Relaxed surfaces of NbMo4Ni4P4 (I4/m)

Miller indices refer to the conventional cell with roughly a = 9.8 Å, c = 3.4 Å. A slab's termination, or an adsorbate's site, needn't be the most stable one. Unless it was free, the lattice is the bulk crystal's, which may come from another functional.

A (301) slab (16 Mo, 4 Nb, 16 Ni and 16 P atoms), relaxed in r2SCAN:
52
Lattice="8.6199 0 0 3.0631 8.0572 0 0 0 23.3853" pbc="T T F"
Ni 4.74 4.201 7.52
P 3.024 2.822 7.572
P 6.932 1.835 7.655
Ni 6.763 6.069 7.79
Mo 9.283 2.656 8.136
Mo 8.883 7.614 8.208
Nb 11.566 7.988 8.234
P 4.7 6.206 8.277
P 8.625 5.135 8.387
Mo 2.714 0.379 8.541
Ni 4.947 2.065 8.563
Mo 2.41 5.194 8.554
Ni 6.954 3.777 8.842
Ni 2.829 2.845 9.787
Ni 4.776 4.595 9.947
P 1.114 1.448 10.049
P 4.767 0.511 10.095
Mo 7.271 1.39 10.243
Mo 6.777 6.285 10.36
Nb 9.585 6.629 10.492
Mo 9.002 3.909 10.727
Mo 3.852 7.051 10.662
P 2.822 4.795 10.894
P 6.55 3.785 11.02
Ni 2.897 0.717 11.145
Ni 4.905 2.367 11.244
Ni 0.651 1.466 12.141
Ni 2.66 3.115 12.24
P 7.627 0.047 12.366
P 5.798 7.094 12.492
Mo 4.768 4.838 12.723
Mo 8.237 7.98 12.658
Nb 7.655 5.261 12.893
Mo 10.463 5.604 13.025
Mo 6.906 2.442 13.142
P 4.443 2.384 13.336
P 9.41 3.321 13.29
Ni 3.844 7.295 13.438
Ni 2.727 0.987 13.598
Ni 7.222 0.056 14.543
Ni 9.229 1.767 14.822
Mo 2.843 3.453 14.844
Mo 6.21 6.696 14.832
P 8.614 6.755 14.998
P 3.92 5.683 15.108
Mo 4.893 1.176 15.25
Nb 5.673 3.901 15.151
Mo 8.357 4.276 15.178
Ni 10.476 5.82 15.595
P 7.245 1.997 15.731
P 2.533 1.01 15.813
Ni 3.879 7.688 15.865

A (301) slab with C added as an adsorbate (1 C, 16 Mo, 4 Nb, 16 Ni and 16 P atoms), relaxed in r2SCAN with the first 26 atoms held:
53
Lattice="8.6199 0 0 3.0631 8.0572 0 0 0 23.3853" pbc="T T F"
P 3.024 2.822 6.322
Ni 4.74 4.201 6.27
P 6.932 1.835 6.405
Ni 6.763 6.069 6.54
Mo 9.283 2.656 6.886
P 4.7 6.206 7.027
Mo 8.883 7.614 6.958
Nb 11.566 7.988 6.984
P 8.625 5.135 7.137
Mo 2.714 0.379 7.291
Ni 4.947 2.065 7.313
Mo 2.41 5.194 7.304
Ni 6.954 3.777 7.592
Ni 2.829 2.845 8.537
Ni 4.776 4.595 8.697
P 4.767 0.511 8.845
P 1.114 1.448 8.799
Mo 7.271 1.39 8.993
Mo 6.777 6.285 9.11
Nb 9.585 6.629 9.242
Mo 3.852 7.051 9.412
Mo 9.002 3.909 9.477
P 2.822 4.795 9.644
P 6.55 3.785 9.77
Ni 2.897 0.717 9.895
Ni 4.905 2.367 9.994
Ni 0.66 1.47 10.885
Ni 2.652 3.127 11.029
P 7.638 0.044 11.111
P 5.793 7.097 11.229
Mo 8.257 7.995 11.392
Mo 4.749 4.813 11.497
Nb 7.645 5.278 11.609
Mo 10.426 5.625 11.773
Mo 6.937 2.463 11.899
P 9.391 3.338 12.044
P 4.457 2.374 12.078
Ni 3.854 7.316 12.18
Ni 2.739 0.992 12.357
Ni 7.224 0.024 13.302
Ni 9.175 1.67 13.466
Mo 6.247 6.65 13.541
P 8.645 6.721 13.687
Mo 2.749 3.434 13.766
P 3.908 5.703 13.771
Nb 5.647 3.89 13.913
Mo 4.9 1.178 13.991
Mo 8.432 4.224 14.037
P 7.242 1.986 14.483
Ni 10.5 5.829 14.503
P 2.544 0.946 14.563
Ni 3.884 7.668 14.624
C 10.083 4.09 15.068

A (301) slab with C added as an adsorbate (1 C, 16 Mo, 4 Nb, 16 Ni and 16 P atoms), relaxed in r2SCAN with the first 26 atoms held:
53
Lattice="8.6199 0 0 3.0631 8.0572 0 0 0 23.3853" pbc="T T F"
P 3.024 2.822 6.322
Ni 4.74 4.201 6.27
P 6.932 1.835 6.405
Ni 6.763 6.069 6.54
Mo 9.283 2.656 6.886
P 4.7 6.206 7.027
Mo 8.883 7.614 6.958
Nb 11.566 7.988 6.984
P 8.625 5.135 7.137
Mo 2.714 0.379 7.291
Ni 4.947 2.065 7.313
Mo 2.41 5.194 7.304
Ni 6.954 3.777 7.592
Ni 2.829 2.845 8.537
Ni 4.776 4.595 8.697
P 4.767 0.511 8.845
P 1.114 1.448 8.799
Mo 7.271 1.39 8.993
Mo 6.777 6.285 9.11
Nb 9.585 6.629 9.242
Mo 3.852 7.051 9.412
Mo 9.002 3.909 9.477
P 2.822 4.795 9.644
P 6.55 3.785 9.77
Ni 2.897 0.717 9.895
Ni 4.905 2.367 9.994
Ni 0.649 1.465 10.891
Ni 2.657 3.12 11.001
P 7.629 0.052 11.096
P 5.785 7.074 11.212
Mo 8.225 7.971 11.399
Mo 4.778 4.83 11.504
Nb 7.65 5.27 11.633
Mo 10.427 5.579 11.793
Mo 6.91 2.483 11.92
P 9.377 3.32 12.031
P 4.433 2.365 12.106
Ni 3.847 7.283 12.155
Ni 2.701 0.936 12.359
Ni 7.269 0.086 13.262
Ni 9.196 1.839 13.636
Mo 2.767 3.415 13.592
Mo 6.244 6.602 13.713
P 8.671 6.843 13.672
P 3.812 5.669 13.752
Mo 4.844 1.137 14.013
Nb 5.547 3.865 14.06
Mo 8.32 4.364 14.06
Ni 10.417 5.827 14.398
P 7.183 1.966 14.458
P 2.497 0.973 14.578
Ni 3.847 7.672 14.567
C 6.828 5.214 15.015

A (301) slab with O added as an adsorbate (16 Mo, 4 Nb, 16 Ni, 1 O and 16 P atoms), relaxed in r2SCAN with the first 26 atoms held:
53
Lattice="8.6199 0 0 3.0631 8.0572 0 0 0 23.3853" pbc="T T F"
P 3.024 2.822 6.322
Ni 4.74 4.201 6.27
P 6.932 1.835 6.405
Ni 6.763 6.069 6.54
Mo 9.283 2.656 6.886
P 4.7 6.206 7.027
Mo 8.883 7.614 6.958
Nb 11.566 7.988 6.984
P 8.625 5.135 7.137
Mo 2.714 0.379 7.291
Ni 4.947 2.065 7.313
Mo 2.41 5.194 7.304
Ni 6.954 3.777 7.592
Ni 2.829 2.845 8.537
Ni 4.776 4.595 8.697
P 4.767 0.511 8.845
P 1.114 1.448 8.799
Mo 7.271 1.39 8.993
Mo 6.777 6.285 9.11
Nb 9.585 6.629 9.242
Mo 3.852 7.051 9.412
Mo 9.002 3.909 9.477
P 2.822 4.795 9.644
P 6.55 3.785 9.77
Ni 2.897 0.717 9.895
Ni 4.905 2.367 9.994
Ni 0.651 1.464 10.893
Ni 2.653 3.112 10.995
P 7.63 0.048 11.096
P 5.798 7.078 11.226
Mo 8.235 7.984 11.414
Mo 4.773 4.829 11.486
Nb 7.66 5.262 11.637
Mo 10.444 5.587 11.778
Mo 6.906 2.466 11.905
P 9.388 3.317 12.036
P 4.437 2.375 12.093
Ni 3.852 7.298 12.161
Ni 2.724 0.945 12.367
Ni 7.279 0.093 13.271
Ni 9.245 1.841 13.646
Mo 2.812 3.444 13.586
Mo 6.259 6.645 13.637
P 8.676 6.848 13.71
P 3.842 5.694 13.765
Mo 4.888 1.188 14.016
Nb 5.638 3.927 13.973
Mo 8.308 4.353 13.999
Ni 10.442 5.835 14.37
P 7.231 1.987 14.468
P 2.538 0.99 14.579
Ni 3.891 7.687 14.577
O 6.755 5.165 15.087

A (301) slab with O added as an adsorbate (16 Mo, 4 Nb, 16 Ni, 1 O and 16 P atoms), relaxed in r2SCAN with the first 26 atoms held:
53
Lattice="8.6199 0 0 3.0631 8.0572 0 0 0 23.3853" pbc="T T F"
P 3.024 2.822 6.322
Ni 4.74 4.201 6.27
P 6.932 1.835 6.405
Ni 6.763 6.069 6.54
Mo 9.283 2.656 6.886
P 4.7 6.206 7.027
Mo 8.883 7.614 6.958
Nb 11.566 7.988 6.984
P 8.625 5.135 7.137
Mo 2.714 0.379 7.291
Ni 4.947 2.065 7.313
Mo 2.41 5.194 7.304
Ni 6.954 3.777 7.592
Ni 2.829 2.845 8.537
Ni 4.776 4.595 8.697
P 4.767 0.511 8.845
P 1.114 1.448 8.799
Mo 7.271 1.39 8.993
Mo 6.777 6.285 9.11
Nb 9.585 6.629 9.242
Mo 3.852 7.051 9.412
Mo 9.002 3.909 9.477
P 2.822 4.795 9.644
P 6.55 3.785 9.77
Ni 2.897 0.717 9.895
Ni 4.905 2.367 9.994
Ni 0.659 1.474 10.886
Ni 2.664 3.133 11.039
P 7.637 0.05 11.111
P 5.803 7.098 11.228
Mo 8.252 7.995 11.396
Mo 4.761 4.818 11.486
Nb 7.649 5.27 11.614
Mo 10.44 5.629 11.763
Mo 6.928 2.472 11.908
P 9.393 3.343 12.029
P 4.458 2.37 12.081
Ni 3.861 7.311 12.174
Ni 2.734 0.994 12.359
Ni 7.238 0.03 13.312
Ni 9.186 1.687 13.465
Mo 6.258 6.642 13.54
Mo 2.742 3.466 13.745
P 8.639 6.754 13.664
P 3.923 5.704 13.781
Nb 5.64 3.889 13.916
Mo 4.886 1.185 14.005
Mo 8.447 4.232 14.016
P 7.25 1.992 14.475
Ni 10.481 5.84 14.467
P 2.542 0.948 14.564
Ni 3.886 7.672 14.609
O 10.121 4.105 15.142

A (231) slab with C added as an adsorbate (1 C, 20 Mo, 5 Nb, 20 Ni and 20 P atoms), relaxed in r2SCAN with the first 34 atoms held:
66
Lattice="7.1296 0 0 2.0574 10.8171 0 0 0 24.7077" pbc="T T F"
P 4.612 4.38 6.071
Mo 6.646 5.914 6.564
Ni 5.48 8.463 6.596
P 6.674 10.339 6.573
Mo 4.209 2.051 6.762
Ni 3.913 6.33 6.751
Nb 6.777 3.269 6.914
P 1.76 6.819 6.874
Ni 4.443 10.655 6.967
Ni 2.922 8.668 7.153
P 1.74 1.841 7.323
Mo 2.26 4.283 7.359
Mo 6.713 0.442 7.547
P 5.344 7.023 8.237
Mo 7.553 8.523 8.39
Mo 4.941 4.516 8.615
Ni 4.216 0.104 8.691
P 5.371 1.983 8.804
Ni 4.731 8.968 8.949
Nb 7.566 5.753 8.954
Ni 3.129 2.412 9.064
P 2.566 9.426 9.119
Ni 1.619 0.462 9.298
Mo 2.995 6.856 9.357
Mo 7.542 2.938 9.526
P 2.551 4.412 9.714
P 6.221 9.53 10.405
Mo 6.283 0.201 10.48
Mo 5.801 7.093 10.701
Ni 5.078 2.711 10.788
P 6.224 4.562 10.879
Ni 3.499 0.684 11.039
Nb 8.364 8.261 11.104
Ni 4.043 5.021 11.169
P 1.314 1.159 11.313
Ni 2.465 3.005 11.405
Mo 3.799 9.425 11.466
Mo 1.248 5.515 11.739
P 3.407 6.989 11.816
P 4.991 1.295 12.507
Mo 7.126 2.783 12.683
Ni 5.899 5.261 12.94
Mo 6.586 9.666 12.86
P 7.025 7.113 13.109
Ni 4.419 3.29 13.151
Nb 9.173 10.771 13.212
Ni 4.874 7.58 13.319
P 2.184 3.721 13.387
Ni 3.332 5.598 13.547
Mo 2.588 1.215 13.562
Mo 2.082 8.011 13.751
P 4.281 9.558 13.927
Mo 7.931 5.221 14.66
Mo 5.267 1.382 14.88
P 5.764 3.905 14.908
Nb 0.767 2.416 15.275
Ni 7.062 7.636 15.299
P 7.901 9.719 15.26
Mo 3.335 3.629 15.447
Ni 5.14 6.041 15.508
Mo 3.007 10.585 15.644
P 2.833 6.106 15.651
Ni 5.71 9.709 15.723
Ni 3.801 8.095 15.77
P 2.975 1.239 16.057
C 5.498 7.812 16.082

A (231) slab with C added as an adsorbate (1 C, 20 Mo, 5 Nb, 20 Ni and 20 P atoms), relaxed in r2SCAN with the first 34 atoms held:
66
Lattice="7.1296 0 0 2.0574 10.8171 0 0 0 24.7077" pbc="T T F"
P 4.612 4.38 6.071
Mo 6.646 5.914 6.564
Ni 5.48 8.463 6.596
P 6.674 10.339 6.573
Mo 4.209 2.051 6.762
Ni 3.913 6.33 6.751
Nb 6.777 3.269 6.914
P 1.76 6.819 6.874
Ni 4.443 10.655 6.967
Ni 2.922 8.668 7.153
P 1.74 1.841 7.323
Mo 2.26 4.283 7.359
Mo 6.713 0.442 7.547
P 5.344 7.023 8.237
Mo 7.553 8.523 8.39
Mo 4.941 4.516 8.615
Ni 4.216 0.104 8.691
P 5.371 1.983 8.804
Ni 4.731 8.968 8.949
Nb 7.566 5.753 8.954
Ni 3.129 2.412 9.064
P 2.566 9.426 9.119
Ni 1.619 0.462 9.298
Mo 2.995 6.856 9.357
Mo 7.542 2.938 9.526
P 2.551 4.412 9.714
P 6.221 9.53 10.405
Mo 6.283 0.201 10.48
Mo 5.801 7.093 10.701
Ni 5.078 2.711 10.788
P 6.224 4.562 10.879
Ni 3.499 0.684 11.039
Nb 8.364 8.261 11.104
Ni 4.043 5.021 11.169
P 1.309 1.153 11.333
Ni 2.461 2.991 11.434
Mo 3.796 9.443 11.499
Mo 1.263 5.5 11.728
P 3.389 6.998 11.787
P 4.99 1.289 12.501
Mo 7.108 2.756 12.737
Ni 5.924 5.254 12.904
Mo 6.606 9.684 12.854
P 7.029 7.117 13.059
Ni 4.426 3.265 13.164
Ni 4.864 7.57 13.253
Nb 9.152 10.772 13.251
P 2.194 3.727 13.421
Ni 3.336 5.62 13.505
Mo 2.589 1.172 13.6
Mo 2.066 8.033 13.817
P 4.267 9.525 13.955
Mo 7.981 5.335 14.643
P 5.829 3.916 14.823
Mo 5.359 1.442 15.074
Ni 6.673 7.783 15.056
Ni 5.17 5.901 15.242
P 7.812 9.577 15.312
Nb 0.878 2.588 15.401
Mo 3.385 3.741 15.457
Ni 5.685 10.189 15.457
P 2.959 6.227 15.628
Ni 4.121 8.108 15.611
Mo 2.842 10.623 15.71
P 3.037 1.37 16.114
C 6.717 1.283 16.41

A (231) slab with C added as an adsorbate (1 C, 20 Mo, 5 Nb, 20 Ni and 20 P atoms), relaxed in r2SCAN with the first 34 atoms held:
66
Lattice="7.1296 0 0 2.0574 10.8171 0 0 0 24.7077" pbc="T T F"
P 4.612 4.38 6.071
Mo 6.646 5.914 6.564
Ni 5.48 8.463 6.596
P 6.674 10.339 6.573
Mo 4.209 2.051 6.762
Ni 3.913 6.33 6.751
Nb 6.777 3.269 6.914
P 1.76 6.819 6.874
Ni 4.443 10.655 6.967
Ni 2.922 8.668 7.153
P 1.74 1.841 7.323
Mo 2.26 4.283 7.359
Mo 6.713 0.442 7.547
P 5.344 7.023 8.237
Mo 7.553 8.523 8.39
Mo 4.941 4.516 8.615
Ni 4.216 0.104 8.691
P 5.371 1.983 8.804
Ni 4.731 8.968 8.949
Nb 7.566 5.753 8.954
Ni 3.129 2.412 9.064
P 2.566 9.426 9.119
Ni 1.619 0.462 9.298
Mo 2.995 6.856 9.357
Mo 7.542 2.938 9.526
P 2.551 4.412 9.714
P 6.221 9.53 10.405
Mo 6.283 0.201 10.48
Mo 5.801 7.093 10.701
Ni 5.078 2.711 10.788
P 6.224 4.562 10.879
Ni 3.499 0.684 11.039
Nb 8.364 8.261 11.104
Ni 4.043 5.021 11.169
P 1.319 1.139 11.323
Ni 2.463 2.987 11.407
Mo 3.794 9.414 11.496
Mo 1.256 5.484 11.704
P 3.364 6.981 11.818
P 4.987 1.291 12.487
Mo 7.123 2.78 12.664
Ni 5.919 5.253 12.937
Mo 6.6 9.648 12.858
Ni 4.374 3.286 13.12
P 7.041 7.121 13.067
Nb 9.164 10.773 13.232
Ni 4.865 7.545 13.272
P 2.137 3.735 13.393
Ni 3.284 5.607 13.548
Mo 2.584 1.191 13.573
Mo 2.06 8.037 13.827
P 4.257 9.493 13.97
Mo 5.272 1.434 14.842
P 5.743 3.823 14.825
Mo 7.853 5.391 14.868
Ni 6.686 7.918 15.12
Nb 0.746 2.469 15.286
P 7.839 9.778 15.324
Mo 3.295 3.665 15.428
Ni 5.167 5.815 15.422
Ni 5.674 10.217 15.45
Ni 4.086 8.088 15.649
Mo 2.952 10.641 15.625
P 2.952 6.196 15.658
P 2.906 1.339 16.12
C 6.767 6.403 16.092

A (231) slab (20 Mo, 5 Nb, 20 Ni and 20 P atoms), relaxed in r2SCAN with the first 34 atoms held:
65
Lattice="7.1296 0 0 2.0574 10.8171 0 0 0 24.7077" pbc="T T F"
P 4.612 4.38 6.071
Mo 6.646 5.914 6.564
Ni 5.48 8.463 6.596
P 6.674 10.339 6.573
Mo 4.209 2.051 6.762
Ni 3.913 6.33 6.751
Nb 6.777 3.269 6.914
P 1.76 6.819 6.874
Ni 4.443 10.655 6.967
Ni 2.922 8.668 7.153
P 1.74 1.841 7.323
Mo 2.26 4.283 7.359
Mo 6.713 0.442 7.547
P 5.344 7.023 8.237
Mo 7.553 8.523 8.39
Mo 4.941 4.516 8.615
Ni 4.216 0.104 8.691
P 5.371 1.983 8.804
Ni 4.731 8.968 8.949
Nb 7.566 5.753 8.954
Ni 3.129 2.412 9.064
P 2.566 9.426 9.119
Ni 1.619 0.462 9.298
Mo 2.995 6.856 9.357
Mo 7.542 2.938 9.526
P 2.551 4.412 9.714
P 6.221 9.53 10.405
Mo 6.283 0.201 10.48
Mo 5.801 7.093 10.701
Ni 5.078 2.711 10.788
P 6.224 4.562 10.879
Ni 3.499 0.684 11.039
Nb 8.364 8.261 11.104
Ni 4.043 5.021 11.169
P 1.317 1.144 11.328
Ni 2.464 2.995 11.42
Mo 3.797 9.429 11.505
Mo 1.258 5.504 11.726
P 3.377 6.993 11.803
P 4.99 1.295 12.493
Mo 7.128 2.768 12.681
Ni 5.922 5.244 12.91
Mo 6.603 9.667 12.85
Ni 4.412 3.294 13.144
P 7.033 7.097 13.089
Ni 4.868 7.555 13.259
Nb 9.162 10.77 13.252
P 2.17 3.722 13.404
Ni 3.326 5.602 13.517
Mo 2.598 1.188 13.591
Mo 2.047 8.001 13.819
P 4.254 9.5 13.97
Mo 7.957 5.265 14.661
Mo 5.281 1.423 14.848
P 5.801 3.864 14.885
Ni 6.678 7.854 15.056
Ni 5.159 5.867 15.24
Nb 0.764 2.437 15.295
P 7.839 9.704 15.333
Mo 3.334 3.655 15.446
Ni 5.686 10.191 15.456
P 2.925 6.182 15.635
Ni 4.118 8.057 15.611
Mo 2.953 10.608 15.644
P 2.929 1.325 16.135

A (231) slab with O added as an adsorbate (20 Mo, 5 Nb, 20 Ni, 1 O and 20 P atoms), relaxed in r2SCAN with the first 34 atoms held:
66
Lattice="7.1296 0 0 2.0574 10.8171 0 0 0 24.7077" pbc="T T F"
P 4.612 4.38 6.071
Mo 6.646 5.914 6.564
Ni 5.48 8.463 6.596
P 6.674 10.339 6.573
Mo 4.209 2.051 6.762
Ni 3.913 6.33 6.751
Nb 6.777 3.269 6.914
P 1.76 6.819 6.874
Ni 4.443 10.655 6.967
Ni 2.922 8.668 7.153
P 1.74 1.841 7.323
Mo 2.26 4.283 7.359
Mo 6.713 0.442 7.547
P 5.344 7.023 8.237
Mo 7.553 8.523 8.39
Mo 4.941 4.516 8.615
Ni 4.216 0.104 8.691
P 5.371 1.983 8.804
Ni 4.731 8.968 8.949
Nb 7.566 5.753 8.954
Ni 3.129 2.412 9.064
P 2.566 9.426 9.119
Ni 1.619 0.462 9.298
Mo 2.995 6.856 9.357
Mo 7.542 2.938 9.526
P 2.551 4.412 9.714
P 6.221 9.53 10.405
Mo 6.283 0.201 10.48
Mo 5.801 7.093 10.701
Ni 5.078 2.711 10.788
P 6.224 4.562 10.879
Ni 3.499 0.684 11.039
Nb 8.364 8.261 11.104
Ni 4.043 5.021 11.169
P 1.318 1.151 11.335
Ni 2.471 2.996 11.426
Mo 3.793 9.434 11.503
Mo 1.255 5.51 11.73
P 3.381 6.991 11.796
P 5 1.291 12.49
Mo 7.133 2.774 12.692
Ni 5.915 5.256 12.907
Mo 6.591 9.672 12.865
P 7.016 7.112 13.07
Ni 4.425 3.278 13.156
Nb 9.158 10.766 13.248
Ni 4.847 7.566 13.261
P 2.173 3.719 13.415
Ni 3.322 5.599 13.508
Mo 2.636 1.198 13.623
Mo 2.036 7.996 13.805
P 4.262 9.53 13.958
Mo 7.966 5.291 14.641
P 5.799 3.919 14.836
Mo 5.335 1.438 14.916
Ni 6.652 7.801 15.054
Ni 5.122 5.901 15.252
P 7.805 9.608 15.318
Nb 0.777 2.479 15.355
Mo 3.34 3.678 15.449
Ni 5.676 10.185 15.475
P 2.928 6.21 15.626
Ni 4.066 8.13 15.611
Mo 2.864 10.665 15.674
P 2.991 1.344 16.128
O 6.724 1.332 16.516

A (321) slab (40 Mo, 10 Nb, 40 Ni and 40 P atoms), relaxed in r2SCAN:
130
Lattice="11.011 0 0 2.6644 14.0081 0 0 0 25.4178" pbc="T T F"
Nb 0.258 0.017 7.613
P 3.507 2.345 8.046
P 5.314 5.679 8.009
P 6.677 12.703 7.985
P 4.83 9.362 8.09
Ni 7.387 5.027 8.35
Ni 5.317 3.474 8.387
Ni 6.637 10.508 8.381
Ni 8.748 12.044 8.362
P 9.696 1.815 8.462
Ni 9.665 3.992 8.513
Mo 9.65 6.782 8.545
P 11.127 8.706 8.503
Ni 10.943 10.902 8.511
Mo 11.095 13.748 8.473
Ni 7.576 2.309 8.552
P 11.577 5.02 8.627
Ni 8.951 9.347 8.56
P 12.831 11.935 8.561
Mo 4.325 11.963 8.65
Mo 1.132 2.399 8.673
Mo 3.024 4.834 8.715
Mo 2.463 9.495 8.712
Mo 5.386 0.685 8.918
Mo 6.736 7.681 8.922
Nb 2.728 0.362 9.518
Nb 4.025 7.35 9.5
Mo 12.207 7.012 10.094
Mo 10.839 0.01 10.153
P 6.158 2.698 10.201
P 7.996 5.931 10.161
P 7.504 9.723 10.181
P 9.357 12.973 10.154
Ni 11.405 12.288 10.534
Ni 10.18 2.611 10.585
Mo 3.697 2.797 10.574
Ni 7.98 3.785 10.571
Ni 1.262 4.189 10.649
Mo 5.577 5.202 10.597
Ni 10.059 5.285 10.565
Ni 11.514 9.59 10.616
Mo 5.053 9.777 10.612
Ni 9.32 10.807 10.574
Ni 2.616 11.208 10.606
Mo 6.926 12.228 10.596
Mo 9.425 7.933 10.82
Mo 8.141 0.912 10.86
P 4.446 12.353 10.95
P 1.212 1.93 11.027
P 3.089 5.381 10.96
P 2.566 8.947 11.031
Nb 5.375 0.658 11.637
Nb 6.692 7.668 11.615
P 10.699 6.381 12.291
P 12.017 13.349 12.317
Mo 2.625 0.318 12.369
P 8.86 2.987 12.375
Mo 3.974 7.329 12.365
P 10.174 9.999 12.384
Ni 1.71 5.711 12.623
Ni 3.043 12.694 12.61
Mo 6.391 3.064 12.708
Ni 10.659 4.151 12.698
Ni 3.995 4.508 12.719
Mo 8.264 5.595 12.71
Mo 7.704 10.087 12.699
Ni 11.99 11.137 12.671
Ni 5.329 11.53 12.747
Mo 9.614 12.58 12.719
Ni 1.933 2.947 12.795
Ni 3.264 9.973 12.808
P 5.794 5.672 13.043
Mo 12.029 8.341 13.049
P 7.145 12.668 13.034
Mo 10.68 1.329 13.053
P 3.955 2.277 13.126
P 5.302 9.318 13.101
Nb 7.962 0.99 13.803
Nb 9.279 8.001 13.781
P 2.432 6.729 14.391
P 3.741 13.72 14.387
P 11.565 3.278 14.457
P 12.873 10.314 14.468
Mo 5.229 0.726 14.598
Mo 6.513 7.747 14.558
Mo 9.077 3.457 14.821
Ni 2.382 4.47 14.769
Ni 6.675 4.874 14.847
Mo 10.957 5.862 14.844
Ni 4.474 6.048 14.832
Mo 10.392 10.439 14.821
Ni 3.692 11.459 14.812
Ni 7.999 11.86 14.844
Mo 12.265 12.89 14.806
Ni 5.805 13.077 14.802
Ni 4.595 3.374 14.853
Ni 5.914 10.379 14.884
P 8.496 5.961 15.217
P 9.815 12.944 15.236
Mo 2.447 1.647 15.324
P 6.658 2.727 15.256
Mo 3.815 8.649 15.265
P 7.962 9.694 15.263
Nb 10.629 1.309 15.918
Nb 11.926 8.297 15.9
Mo 7.919 0.977 16.496
Mo 9.268 7.974 16.499
Mo 11.63 3.825 16.703
Mo 2.511 6.26 16.745
Mo 3.844 13.172 16.706
P 3.077 3.638 16.791
Mo 12.993 10.704 16.768
Mo 5.004 1.877 16.873
Ni 4.99 4.667 16.905
Ni 7.078 6.35 16.866
Mo 6.224 8.919 16.945
P 4.487 10.732 16.857
Ni 6.376 11.765 16.906
Ni 8.368 13.32 16.858
P 6.192 13.961 16.915
Ni 9.337 5.185 17.031
P 4.958 6.843 16.956
Ni 10.681 12.159 17.037
Ni 7.267 3.632 17.068
Ni 8.571 10.623 17.056
P 12.488 13.305 17.328
P 9.34 2.98 17.409
P 11.147 6.314 17.372
P 10.642 9.964 17.432
Nb 3.386 8.642 17.805

A (321) slab with C added as an adsorbate (1 C, 40 Mo, 10 Nb, 40 Ni and 40 P atoms), relaxed in r2SCAN with the first 71 atoms held:
131
Lattice="11.011 0 0 2.6644 14.0081 0 0 0 25.4178" pbc="T T F"
Nb 0.258 0.017 6.363
P 6.677 12.703 6.735
P 3.507 2.345 6.796
P 5.314 5.679 6.759
P 4.83 9.362 6.84
Ni 5.317 3.474 7.137
Ni 7.387 5.027 7.1
Ni 6.637 10.508 7.131
Ni 8.748 12.044 7.112
P 9.696 1.815 7.212
Mo 11.095 13.748 7.223
Ni 7.576 2.309 7.302
Ni 9.665 3.992 7.263
Mo 9.65 6.782 7.295
P 11.127 8.706 7.253
Ni 8.951 9.347 7.31
Ni 10.943 10.902 7.261
P 12.831 11.935 7.311
Mo 1.132 2.399 7.423
P 11.577 5.02 7.377
Mo 4.325 11.963 7.4
Mo 3.024 4.834 7.465
Mo 2.463 9.495 7.462
Mo 5.386 0.685 7.668
Mo 6.736 7.681 7.672
Nb 4.025 7.35 8.25
Nb 2.728 0.362 8.268
Mo 12.207 7.012 8.844
Mo 10.839 0.01 8.903
P 7.996 5.931 8.911
P 7.504 9.723 8.931
P 9.357 12.973 8.904
P 6.158 2.698 8.951
Ni 10.18 2.611 9.335
Mo 3.697 2.797 9.324
Ni 7.98 3.785 9.321
Mo 5.577 5.202 9.347
Ni 10.059 5.285 9.315
Ni 9.32 10.807 9.324
Mo 6.926 12.228 9.346
Ni 11.405 12.288 9.284
Ni 1.262 4.189 9.399
Ni 11.514 9.59 9.366
Mo 5.053 9.777 9.362
Ni 2.616 11.208 9.356
Mo 8.141 0.912 9.61
Mo 9.425 7.933 9.57
P 3.089 5.381 9.71
P 4.446 12.353 9.7
P 1.212 1.93 9.777
P 2.566 8.947 9.781
Nb 5.375 0.658 10.387
Nb 6.692 7.668 10.365
P 10.699 6.381 11.041
Mo 2.625 0.318 11.119
P 8.86 2.987 11.125
Mo 3.974 7.329 11.115
P 10.174 9.999 11.134
P 12.017 13.349 11.067
Ni 10.659 4.151 11.448
Ni 1.71 5.711 11.373
Mo 7.704 10.087 11.449
Ni 11.99 11.137 11.421
Ni 3.043 12.694 11.36
Ni 1.933 2.947 11.545
Mo 6.391 3.064 11.458
Ni 3.995 4.508 11.469
Mo 8.264 5.595 11.46
Ni 5.329 11.53 11.497
Mo 9.614 12.58 11.469
Ni 3.264 9.973 11.558
Mo 10.684 1.331 11.802
P 5.796 5.666 11.793
Mo 12.028 8.343 11.798
P 5.301 9.315 11.845
P 7.149 12.664 11.789
P 3.955 2.279 11.885
Nb 7.96 0.988 12.537
Nb 9.28 8.004 12.528
P 2.433 6.728 13.14
P 3.727 13.717 13.131
P 11.561 3.289 13.203
P 12.868 10.309 13.216
Mo 5.236 0.705 13.321
Mo 6.514 7.743 13.306
Ni 2.385 4.472 13.514
Ni 5.778 13.062 13.518
Ni 4.605 3.368 13.608
Mo 9.058 3.425 13.581
Ni 6.679 4.864 13.597
Mo 10.956 5.869 13.589
Ni 4.477 6.045 13.578
Ni 5.916 10.371 13.624
Mo 10.388 10.44 13.563
Ni 3.684 11.451 13.559
Ni 7.996 11.889 13.636
Mo 12.254 12.916 13.571
P 6.651 2.704 14.019
P 8.497 5.964 13.961
Mo 3.82 8.645 14.013
P 7.962 9.702 14.01
P 9.816 12.954 13.992
Mo 2.424 1.652 14.064
Nb 11.926 8.296 14.649
Nb 10.668 1.318 14.675
Mo 9.258 7.975 15.245
Mo 7.908 0.961 15.382
Mo 11.636 3.833 15.45
P 3.075 3.648 15.534
Mo 2.517 6.262 15.495
Mo 12.992 10.693 15.516
Mo 3.849 13.159 15.451
Ni 7.082 6.351 15.613
P 4.486 10.72 15.606
Ni 6.366 11.756 15.629
P 6.187 13.941 15.552
Mo 5.028 1.891 15.717
Ni 4.985 4.669 15.657
P 4.963 6.841 15.704
Mo 6.228 8.913 15.688
Ni 8.392 13.33 15.743
Ni 7.298 3.689 15.799
Ni 9.342 5.191 15.776
Ni 8.568 10.604 15.813
Ni 10.704 12.133 15.773
P 11.15 6.319 16.12
P 12.51 13.303 16.079
P 9.377 2.995 16.158
P 10.64 9.954 16.179
C 6.417 0.839 16.612
Nb 3.383 8.635 16.555
